Relaxed surfaces of InZnGeAs3 (I-42d)

Miller indices refer to the conventional cell with roughly a = 5.8 Å, c = 34.9 Å. A slab's termination, or an adsorbate's site, needn't be the most stable one. Unless it was free, the lattice is the bulk crystal's, which may come from another functional.

A (110) slab with H added as an adsorbate (36 As, 12 Ge, 1 H, 12 In and 12 Zn atoms), relaxed in RPBE with the first 36 atoms held:
73
Lattice="8.4189 0 0 -4.2094 17.8012 0 0 0 24.914" pbc="T T F"
As -0.012 10.696 5.541
As 4.296 16.22 5.599
As 4.264 4.445 5.679
As -0.086 16.124 5.668
As -0.064 4.541 5.882
As 4.211 10.683 5.894
In 1.993 9.261 6.342
In -1.992 9.254 6.418
Zn 2.158 15.118 6.4
Ge 6.239 3.334 6.462
Zn 2.136 3.351 6.454
Ge -2.149 15.057 6.458
Zn 0.024 11.768 7.844
Zn 4.241 5.685 7.915
In -0.023 17.666 7.89
In 4.216 17.652 7.914
Ge 0.022 5.789 8.047
As 2.138 7.16 7.962
As 2.1 1.52 8.145
As 6.3 1.497 8.072
As 6.324 7.162 8.07
Ge 4.185 11.899 8.068
As -2.08 13.244 8.115
As 2.072 13.283 8.095
As 4.195 4.366 10.102
As -0.014 10.464 10.08
As 4.222 10.471 10.137
As 0.033 16.101 10.104
As 4.179 16.056 10.121
Ge 2.104 2.926 10.222
Zn 6.298 2.955 10.191
As -0.002 4.362 10.157
In 2.116 8.805 10.16
In 6.31 8.811 10.209
Zn -2.078 14.716 10.209
Ge 2.087 14.658 10.204
Zn 0.034 5.817 12.196
Ge 4.197 5.76 12.205
Ge 0.01 11.82 12.209
Zn 4.188 11.844 12.243
In 4.211 17.674 12.237
As 2.083 1.575 12.336
As 6.331 1.562 12.262
As 2.146 7.214 12.318
As 6.292 7.163 12.294
As -2.1 13.268 12.258
As 2.089 13.289 12.33
In -0.003 17.697 12.257
Ge 6.291 2.982 14.328
As 0.017 4.349 14.285
As 4.184 4.386 14.312
As 0.01 10.45 14.314
As 4.223 10.465 14.346
Ge -2.08 14.646 14.406
As 4.209 16.023 14.367
As 0.01 16.061 14.421
In 2.14 8.786 14.531
In 6.294 8.762 14.501
Zn 2.122 2.872 14.574
Zn 2.09 14.534 14.589
Ge -0.048 6.161 15.939
In 0.11 0.334 15.981
In 4.072 0.348 16.039
Zn 4.271 6.212 16.006
Zn 0.108 12.278 16.029
Ge 4.247 11.977 16.328
As 6.304 1.771 16.492
As -2.115 13.451 16.554
As 2.023 7.215 16.732
As 2.22 13.367 16.749
As 6.404 7.32 16.813
As 2.08 1.795 16.869
H 4.429 11.025 17.558

A (110) slab with H added as an adsorbate (36 As, 12 Ge, 1 H, 12 In and 12 Zn atoms, net moment 1 μB), relaxed in RPBE with the first 36 atoms held:
73
Lattice="8.4189 0 0 -4.2094 17.8012 0 0 0 24.914" pbc="T T F"
As -0.012 10.696 5.541
As 4.296 16.22 5.599
As 4.264 4.445 5.679
As -0.086 16.124 5.668
As -0.064 4.541 5.882
As 4.211 10.683 5.894
In 1.993 9.261 6.342
In -1.992 9.254 6.418
Zn 2.158 15.118 6.4
Ge 6.239 3.334 6.462
Zn 2.136 3.351 6.454
Ge -2.149 15.057 6.458
Zn 0.024 11.768 7.844
Zn 4.241 5.685 7.915
In -0.023 17.666 7.89
In 4.216 17.652 7.914
Ge 0.022 5.789 8.047
As 2.138 7.16 7.962
As 2.1 1.52 8.145
As 6.3 1.497 8.072
As 6.324 7.162 8.07
Ge 4.185 11.899 8.068
As -2.08 13.244 8.115
As 2.072 13.283 8.095
As 4.195 4.366 10.102
As -0.014 10.464 10.08
As 4.222 10.471 10.137
As 0.033 16.101 10.104
As 4.179 16.056 10.121
Ge 2.104 2.926 10.222
Zn 6.298 2.955 10.191
As -0.002 4.362 10.157
In 2.116 8.805 10.16
In 6.31 8.811 10.209
Zn -2.078 14.716 10.209
Ge 2.087 14.658 10.204
Zn 0.043 5.81 12.204
Ge 4.194 5.762 12.205
Ge -0.005 11.827 12.194
Zn 4.207 11.849 12.235
In 4.211 17.708 12.212
As 2.086 1.572 12.339
As 6.328 1.564 12.273
As 6.293 7.137 12.274
As 2.145 7.208 12.316
As -2.104 13.265 12.27
As 2.096 13.25 12.291
In -0.001 17.715 12.253
As 0.008 10.38 14.246
Ge 6.297 3.011 14.325
As 0.027 4.354 14.302
As 4.187 4.389 14.317
As 4.239 10.443 14.37
Ge -2.091 14.661 14.4
Zn 2.116 14.661 14.383
As 0.001 16.073 14.445
As 4.226 16.06 14.367
In 6.295 8.736 14.464
In 2.156 8.78 14.529
Zn 2.134 2.883 14.581
In 0.121 0.376 15.989
Ge -0.049 6.173 15.95
Zn 4.276 6.219 16.012
Zn -0.161 12.14 15.988
In 4.095 0.376 16.057
As 2.161 13.052 16.327
Ge 4.352 11.831 16.428
As 6.317 1.796 16.494
As -2.141 13.476 16.61
As 2.029 7.216 16.734
As 6.401 7.337 16.805
As 2.098 1.801 16.889
H 2.264 13.959 17.554

A (110) slab with H added as an adsorbate (36 As, 12 Ge, 1 H, 12 In and 12 Zn atoms), relaxed in RPBE with the first 36 atoms held:
73
Lattice="8.4189 0 0 -4.2094 17.8012 0 0 0 24.914" pbc="T T F"
As -0.012 10.696 5.541
As 4.296 16.22 5.599
As 4.264 4.445 5.679
As -0.086 16.124 5.668
As -0.064 4.541 5.882
As 4.211 10.683 5.894
In 1.993 9.261 6.342
In -1.992 9.254 6.418
Zn 2.158 15.118 6.4
Ge 6.239 3.334 6.462
Zn 2.136 3.351 6.454
Ge -2.149 15.057 6.458
Zn 0.024 11.768 7.844
Zn 4.241 5.685 7.915
In -0.023 17.666 7.89
In 4.216 17.652 7.914
Ge 0.022 5.789 8.047
As 2.138 7.16 7.962
As 2.1 1.52 8.145
As 6.3 1.497 8.072
As 6.324 7.162 8.07
Ge 4.185 11.899 8.068
As -2.08 13.244 8.115
As 2.072 13.283 8.095
As 4.195 4.366 10.102
As -0.014 10.464 10.08
As 4.222 10.471 10.137
As 0.033 16.101 10.104
As 4.179 16.056 10.121
Ge 2.104 2.926 10.222
Zn 6.298 2.955 10.191
As -0.002 4.362 10.157
In 2.116 8.805 10.16
In 6.31 8.811 10.209
Zn -2.078 14.716 10.209
Ge 2.087 14.658 10.204
Zn 0.023 5.807 12.203
Ge 4.197 5.759 12.206
Ge 0.007 11.829 12.187
Zn 4.174 11.844 12.234
As -2.113 13.239 12.242
In 4.209 17.705 12.213
As 2.095 1.557 12.332
As 6.336 1.572 12.27
As 2.139 7.185 12.295
As 6.285 7.161 12.296
As 2.088 13.262 12.323
In 0.021 17.709 12.267
As 0.001 10.379 14.241
Ge 6.296 3.012 14.324
As 0.023 4.355 14.303
As 4.182 4.384 14.316
Ge -2.087 14.731 14.278
As 4.183 10.434 14.378
As 0.045 16.049 14.449
As 4.197 16.036 14.367
In 2.12 8.742 14.493
In 6.27 8.752 14.514
Zn 2.142 14.52 14.534
Zn 2.126 2.873 14.563
Zn 0.328 12.124 15.947
In 0.11 0.368 15.982
In 4.093 0.373 16.029
Ge -0.048 6.163 15.963
Zn 4.272 6.208 16.017
As -2.092 13.096 16.216
Ge 4.065 11.919 16.366
As 6.311 1.791 16.489
As 2.027 7.22 16.732
As 6.397 7.327 16.824
As 2.169 13.416 16.815
As 2.094 1.789 16.875
H -2.223 14.139 17.332

A (110) slab with N added as an adsorbate (36 As, 12 Ge, 12 In, 1 N and 12 Zn atoms), relaxed in RPBE with the first 36 atoms held:
73
Lattice="8.4189 0 0 -4.2094 17.8012 0 0 0 24.914" pbc="T T F"
As -0.012 10.696 5.541
As 4.296 16.22 5.599
As 4.264 4.445 5.679
As -0.086 16.124 5.668
As -0.064 4.541 5.882
As 4.211 10.683 5.894
In 1.993 9.261 6.342
In -1.992 9.254 6.418
Zn 2.158 15.118 6.4
Ge 6.239 3.334 6.462
Zn 2.136 3.351 6.454
Ge -2.149 15.057 6.458
Zn 0.024 11.768 7.844
Zn 4.241 5.685 7.915
In -0.023 17.666 7.89
In 4.216 17.652 7.914
Ge 0.022 5.789 8.047
As 2.138 7.16 7.962
As 2.1 1.52 8.145
As 6.3 1.497 8.072
As 6.324 7.162 8.07
Ge 4.185 11.899 8.068
As -2.08 13.244 8.115
As 2.072 13.283 8.095
As 4.195 4.366 10.102
As -0.014 10.464 10.08
As 4.222 10.471 10.137
As 0.033 16.101 10.104
As 4.179 16.056 10.121
Ge 2.104 2.926 10.222
Zn 6.298 2.955 10.191
As -0.002 4.362 10.157
In 2.116 8.805 10.16
In 6.31 8.811 10.209
Zn -2.078 14.716 10.209
Ge 2.087 14.658 10.204
Zn 0.056 5.818 12.205
Ge 4.198 5.768 12.209
Ge 0.014 11.823 12.181
Zn 4.238 11.854 12.22
In -0.006 17.732 12.237
In 4.191 17.669 12.246
As 2.065 1.562 12.34
As 6.333 1.565 12.274
As 6.303 7.142 12.276
As 2.159 7.228 12.334
As 2.107 13.233 12.281
As -2.083 13.269 12.264
As 0.037 10.388 14.24
Ge 6.292 3.011 14.326
As 0.025 4.355 14.303
As 4.182 4.385 14.316
As 4.277 10.496 14.366
Zn 2.001 14.567 14.414
Ge -2.093 14.682 14.383
As 4.154 15.981 14.402
As -0.021 16.101 14.417
In 6.309 8.753 14.463
Zn 2.122 2.876 14.575
In 2.2 8.81 14.558
Zn 0.015 12.314 15.771
Ge -0.037 6.176 15.948
In 0.08 0.332 15.985
Zn 4.287 6.215 16.01
N 1.704 13.288 15.98
In 4.077 0.382 16.052
As 6.301 1.791 16.496
Ge 4.665 11.774 16.469
As -1.989 13.506 16.588
As 2.042 7.216 16.741
As 6.411 7.344 16.798
As 2.056 1.777 16.872
As 2.861 13.288 17.302

A (110) slab with N added as an adsorbate (36 As, 12 Ge, 12 In, 1 N and 12 Zn atoms), relaxed in RPBE with the first 36 atoms held:
73
Lattice="8.4189 0 0 -4.2094 17.8012 0 0 0 24.914" pbc="T T F"
As -0.012 10.696 5.541
As 4.296 16.22 5.599
As 4.264 4.445 5.679
As -0.086 16.124 5.668
As -0.064 4.541 5.882
As 4.211 10.683 5.894
In 1.993 9.261 6.342
In -1.992 9.254 6.418
Zn 2.158 15.118 6.4
Ge 6.239 3.334 6.462
Zn 2.136 3.351 6.454
Ge -2.149 15.057 6.458
Zn 0.024 11.768 7.844
Zn 4.241 5.685 7.915
In -0.023 17.666 7.89
In 4.216 17.652 7.914
Ge 0.022 5.789 8.047
As 2.138 7.16 7.962
As 2.1 1.52 8.145
As 6.3 1.497 8.072
As 6.324 7.162 8.07
Ge 4.185 11.899 8.068
As -2.08 13.244 8.115
As 2.072 13.283 8.095
As 4.195 4.366 10.102
As -0.014 10.464 10.08
As 4.222 10.471 10.137
As 0.033 16.101 10.104
As 4.179 16.056 10.121
Ge 2.104 2.926 10.222
Zn 6.298 2.955 10.191
As -0.002 4.362 10.157
In 2.116 8.805 10.16
In 6.31 8.811 10.209
Zn -2.078 14.716 10.209
Ge 2.087 14.658 10.204
Zn -0.101 5.738 12.24
Ge 4.063 5.838 12.153
As 1.988 7.185 12.191
Ge 0.087 11.796 12.2
As -2.019 13.222 12.242
In 4.142 17.723 12.22
As 2.111 1.478 12.271
As 6.217 7.141 12.343
Zn 4.281 11.828 12.254
As 2.161 13.234 12.297
In 0.071 17.679 12.263
As 6.288 1.663 12.415
As 0.074 4.205 14.28
As 3.566 4.612 14.349
As 0.174 10.347 14.286
Ge -1.993 14.649 14.325
As 4.302 15.988 14.303
In 2.306 8.695 14.357
As 4.392 10.354 14.374
As 0.112 16.013 14.436
Zn 1.966 2.599 14.51
Zn 2.207 14.524 14.492
In -1.889 8.666 14.597
Ge 6.421 2.903 14.674
N 5.158 4.223 15.188
As 2.899 6.475 15.935
Zn 0.13 12.203 15.949
Ge 4.213 12.229 15.915
In 0.249 0.142 16.077
In 4.215 0.266 16.114
Ge 0.524 5.714 16.228
Zn 5.777 5.743 16.153
As -2.074 13.41 16.491
As 6.487 1.524 16.737
As 2.234 13.306 16.74
As 2.189 1.706 16.855
As -1.166 7.395 16.952

A (110) slab with N added as an adsorbate (36 As, 12 Ge, 12 In, 1 N and 12 Zn atoms), relaxed in RPBE with the first 36 atoms held:
73
Lattice="8.4189 0 0 -4.2094 17.8012 0 0 0 24.914" pbc="T T F"
As -0.012 10.696 5.541
As 4.296 16.22 5.599
As 4.264 4.445 5.679
As -0.086 16.124 5.668
As -0.064 4.541 5.882
As 4.211 10.683 5.894
In 1.993 9.261 6.342
In -1.992 9.254 6.418
Zn 2.158 15.118 6.4
Ge 6.239 3.334 6.462
Zn 2.136 3.351 6.454
Ge -2.149 15.057 6.458
Zn 0.024 11.768 7.844
Zn 4.241 5.685 7.915
In -0.023 17.666 7.89
In 4.216 17.652 7.914
Ge 0.022 5.789 8.047
As 2.138 7.16 7.962
As 2.1 1.52 8.145
As 6.3 1.497 8.072
As 6.324 7.162 8.07
Ge 4.185 11.899 8.068
As -2.08 13.244 8.115
As 2.072 13.283 8.095
As 4.195 4.366 10.102
As -0.014 10.464 10.08
As 4.222 10.471 10.137
As 0.033 16.101 10.104
As 4.179 16.056 10.121
Ge 2.104 2.926 10.222
Zn 6.298 2.955 10.191
As -0.002 4.362 10.157
In 2.116 8.805 10.16
In 6.31 8.811 10.209
Zn -2.078 14.716 10.209
Ge 2.087 14.658 10.204
Zn 0.034 5.794 12.21
Ge 4.157 5.751 12.213
Ge -0.01 11.866 12.15
Zn 4.185 11.859 12.206
As -2.108 13.253 12.225
In -4.156 17.7 12.218
As 2.136 1.55 12.33
As 6.367 1.557 12.269
As 6.265 7.111 12.256
As 2.101 7.234 12.336
As 2.101 13.269 12.345
In 0.062 17.682 12.285
As -0.271 10.396 14.207
Ge 6.299 2.993 14.322
As 0.019 4.34 14.31
As 4.175 4.369 14.317
As 4.047 10.404 14.328
Ge -1.958 14.609 14.35
As 4.371 16.026 14.369
In 6.05 8.631 14.461
Zn 2.302 14.608 14.527
As 0.149 16.002 14.465
Zn 2.14 2.846 14.565
In 1.942 8.772 14.596
N -0.391 11.58 15.685
In 4.15 0.336 16.036
In 0.167 0.367 15.975
Ge -0.107 6.143 15.961
Zn 4.195 6.188 16.025
Ge 4.476 11.864 16.259
Zn 1.204 12.373 16.304
As -1.672 12.847 16.262
As 6.356 1.781 16.489
As 1.956 7.193 16.784
As 6.332 7.319 16.814
As 2.156 1.777 16.876
As 3.01 13.689 16.885

A (110) slab with N added as an adsorbate (36 As, 12 Ge, 12 In, 1 N and 12 Zn atoms), relaxed in RPBE with the first 36 atoms held:
73
Lattice="8.4189 0 0 -4.2094 17.8012 0 0 0 24.914" pbc="T T F"
As -0.012 10.696 5.541
As 4.296 16.22 5.599
As 4.264 4.445 5.679
As -0.086 16.124 5.668
As -0.064 4.541 5.882
As 4.211 10.683 5.894
In 1.993 9.261 6.342
In -1.992 9.254 6.418
Zn 2.158 15.118 6.4
Ge 6.239 3.334 6.462
Zn 2.136 3.351 6.454
Ge -2.149 15.057 6.458
Zn 0.024 11.768 7.844
Zn 4.241 5.685 7.915
In -0.023 17.666 7.89
In 4.216 17.652 7.914
Ge 0.022 5.789 8.047
As 2.138 7.16 7.962
As 2.1 1.52 8.145
As 6.3 1.497 8.072
As 6.324 7.162 8.07
Ge 4.185 11.899 8.068
As -2.08 13.244 8.115
As 2.072 13.283 8.095
As 4.195 4.366 10.102
As -0.014 10.464 10.08
As 4.222 10.471 10.137
As 0.033 16.101 10.104
As 4.179 16.056 10.121
Ge 2.104 2.926 10.222
Zn 6.298 2.955 10.191
As -0.002 4.362 10.157
In 2.116 8.805 10.16
In 6.31 8.811 10.209
Zn -2.078 14.716 10.209
Ge 2.087 14.658 10.204
Ge 4.25 5.83 12.15
As 6.311 1.501 12.24
Zn 0.109 5.748 12.199
As 6.376 7.123 12.191
Ge -0.058 11.82 12.185
Zn 4.129 11.835 12.237
In -4.149 17.718 12.224
As -2.162 13.235 12.258
As 2.04 13.244 12.32
In -0.038 17.663 12.293
As 2.129 1.633 12.447
As 2.151 7.19 12.352
As 0.122 4.16 14.245
In 6.166 8.75 14.291
As -0.13 10.403 14.293
As 4.158 15.975 14.29
Ge 6.474 2.78 14.352
As 4.057 10.372 14.398
Ge -2.138 14.637 14.377
As 4.8 4.741 14.473
Zn 2.087 14.521 14.518
As -0.005 15.986 14.455
In 1.936 8.745 14.551
Zn 2.142 2.722 14.959
N 3.417 4.18 15.47
Ge -0.428 5.976 15.785
As 5.684 6.557 16.013
Zn -0.058 12.225 16
In 0.053 0.111 16.09
In 4.073 0.222 16.144
Ge 4.087 12.159 16.091
Zn 2.587 5.627 16.308
As 6.308 1.68 16.55
As -2.239 13.414 16.563
As 2.078 13.304 16.75
As 1.175 7.411 16.915
As 2.005 1.439 17.158

A (110) slab with N added as an adsorbate (36 As, 12 Ge, 12 In, 1 N and 12 Zn atoms), relaxed in RPBE with the first 36 atoms held:
73
Lattice="8.4189 0 0 -4.2094 17.8012 0 0 0 24.914" pbc="T T F"
As -0.012 10.696 5.541
As 4.296 16.22 5.599
As 4.264 4.445 5.679
As -0.086 16.124 5.668
As -0.064 4.541 5.882
As 4.211 10.683 5.894
In 1.993 9.261 6.342
In -1.992 9.254 6.418
Zn 2.158 15.118 6.4
Ge 6.239 3.334 6.462
Zn 2.136 3.351 6.454
Ge -2.149 15.057 6.458
Zn 0.024 11.768 7.844
Zn 4.241 5.685 7.915
In -0.023 17.666 7.89
In 4.216 17.652 7.914
Ge 0.022 5.789 8.047
As 2.138 7.16 7.962
As 2.1 1.52 8.145
As 6.3 1.497 8.072
As 6.324 7.162 8.07
Ge 4.185 11.899 8.068
As -2.08 13.244 8.115
As 2.072 13.283 8.095
As 4.195 4.366 10.102
As -0.014 10.464 10.08
As 4.222 10.471 10.137
As 0.033 16.101 10.104
As 4.179 16.056 10.121
Ge 2.104 2.926 10.222
Zn 6.298 2.955 10.191
As -0.002 4.362 10.157
In 2.116 8.805 10.16
In 6.31 8.811 10.209
Zn -2.078 14.716 10.209
Ge 2.087 14.658 10.204
Ge 4.224 5.746 12.223
Zn -0.035 5.779 12.207
As 2.118 7.109 12.244
Zn 4.222 11.806 12.236
Ge 0.034 11.896 12.187
As 2.132 13.262 12.224
In 4.135 17.693 12.212
As 2.04 1.526 12.32
As 6.256 1.538 12.259
As -2.138 13.258 12.311
In -0.058 17.656 12.307
As 6.306 7.211 12.375
Ge 6.244 2.962 14.314
As -0.027 4.297 14.28
As 4.133 4.321 14.292
As 4.317 10.245 14.297
Zn 1.953 14.567 14.34
As 0.68 10.687 14.411
As 4.029 16.021 14.367
Zn 2.068 2.809 14.537
In 2.348 8.474 14.5
Ge -2.288 14.638 14.453
As -0.133 16.006 14.51
In 6.344 8.557 14.825
N -0.714 10.133 15.433
As 1.456 12.586 15.866
In 0.002 0.34 15.985
Ge -0.103 6.006 16.027
In 4.03 0.358 16.051
Zn 4.194 6.01 16.111
Ge 3.762 11.82 16.131
Zn -1.516 11.646 16.208
As 6.233 1.796 16.509
As -2.901 13.494 16.691
As 1.964 7.124 16.791
As 2.003 1.758 16.858
As 6.316 6.986 17.049

A (110) slab (36 As, 12 Ge, 12 In and 12 Zn atoms), relaxed in RPBE with the first 36 atoms held:
72
Lattice="8.4189 0 0 -4.2094 17.8012 0 0 0 24.914" pbc="T T F"
As -0.012 10.696 5.541
As 4.296 16.22 5.599
As 4.264 4.445 5.679
As -0.086 16.124 5.668
As -0.064 4.541 5.882
As 4.211 10.683 5.894
In 1.993 9.261 6.342
In -1.992 9.254 6.418
Zn 2.158 15.118 6.4
Ge 6.239 3.334 6.462
Zn 2.136 3.351 6.454
Ge -2.149 15.057 6.458
Zn 0.024 11.768 7.844
Zn 4.241 5.685 7.915
In -0.023 17.666 7.89
In 4.216 17.652 7.914
Ge 0.022 5.789 8.047
As 2.138 7.16 7.962
As 2.1 1.52 8.145
As 6.3 1.497 8.072
As 6.324 7.162 8.07
Ge 4.185 11.899 8.068
As -2.08 13.244 8.115
As 2.072 13.283 8.095
As 4.195 4.366 10.102
As -0.014 10.464 10.08
As 4.222 10.471 10.137
As 0.033 16.101 10.104
As 4.179 16.056 10.121
Ge 2.104 2.926 10.222
Zn 6.298 2.955 10.191
As -0.002 4.362 10.157
In 2.116 8.805 10.16
In 6.31 8.811 10.209
Zn -2.078 14.716 10.209
Ge 2.087 14.658 10.204
Zn 0.03 5.813 12.207
Ge 4.192 5.759 12.209
Ge 0.001 11.83 12.188
Zn 4.19 11.865 12.219
In 4.207 17.713 12.203
As 2.091 1.564 12.337
As 6.324 1.567 12.273
As 2.139 7.2 12.312
As 6.284 7.151 12.287
As -2.102 13.262 12.252
As 2.086 13.27 12.315
In 0.01 17.705 12.256
Ge 6.291 3.001 14.334
As 0.021 4.341 14.304
As 4.18 4.38 14.317
As -0.002 10.42 14.265
As 4.2 10.4 14.339
As 4.233 16.057 14.339
Ge -2.071 14.69 14.356
In 2.088 8.77 14.522
In 6.325 8.754 14.488
Zn 2.148 14.579 14.515
As 0.042 16.054 14.454
Zn 2.128 2.867 14.577
Ge 4.137 12.232 15.948
In 0.115 0.347 15.989
Ge -0.056 6.157 15.951
Zn 4.266 6.212 16.006
Zn 0.021 12.242 15.96
In 4.097 0.357 16.066
As 6.317 1.778 16.498
As -2.171 13.448 16.522
As 2.019 7.209 16.731
As 2.154 13.319 16.742
As 6.392 7.326 16.807
As 2.092 1.781 16.883
